Relaxed surfaces of MgAgSb (I-4c2)

Miller indices refer to the conventional cell with roughly a = 9.2 Å, c = 12.7 Å. A slab's termination, or an adsorbate's site, needn't be the most stable one. Unless it was free, the lattice is the bulk crystal's, which may come from another functional.

A (110) slab (16 Ag, 16 Mg and 16 Sb atoms), relaxed in r2SCAN:
48
Lattice="9.0849 0 0 -0.2745 9.0808 0 0 0 26.656" pbc="T T F"
Ag 6.608 6.811 7.56
Sb 1.929 0.027 8.175
Sb 2.476 4.513 8.175
Sb 6.432 0.236 8.297
Sb 7.059 4.304 8.297
Mg 8.843 1.986 8.437
Mg 4.647 2.555 8.437
Mg 0.369 6.528 8.637
Mg 3.762 7.093 8.637
Ag 4.191 0.309 10.126
Ag 0.214 4.231 10.126
Ag 4.694 4.796 10.084
Ag 8.522 8.825 10.084
Ag 2.203 2.27 10.168
Ag 6.608 6.811 10.371
Mg 6.512 0.298 11.812
Mg 6.979 4.243 11.812
Sb 0.004 6.568 11.826
Sb 4.127 7.053 11.826
Sb 8.881 2.021 11.885
Sb 4.609 2.519 11.885
Mg 2.393 4.748 11.864
Mg 1.738 8.873 11.864
Ag 6.608 6.811 13.28
Ag 2.203 2.27 13.376
Sb 7.059 0.143 14.771
Mg 4.781 1.977 14.844
Mg 8.71 2.563 14.844
Sb 6.431 4.397 14.771
Sb 1.885 4.743 14.83
Mg 4.137 6.545 14.792
Mg -0.006 7.076 14.792
Sb 2.245 8.879 14.83
Ag 2.203 2.27 16.285
Ag 8.628 4.882 16.53
Ag 6.608 6.811 16.488
Ag 4.588 8.739 16.53
Ag 0.247 0.296 16.572
Ag 4.159 4.244 16.572
Mg 1.834 5.106 18.019
Mg 2.297 8.515 18.019
Mg 7.093 0.182 18.219
Mg 6.397 4.358 18.219
Sb 4.721 1.895 18.359
Sb 8.769 2.645 18.359
Sb 4.374 6.47 18.481
Sb 8.841 7.152 18.481
Ag 2.203 2.27 19.096
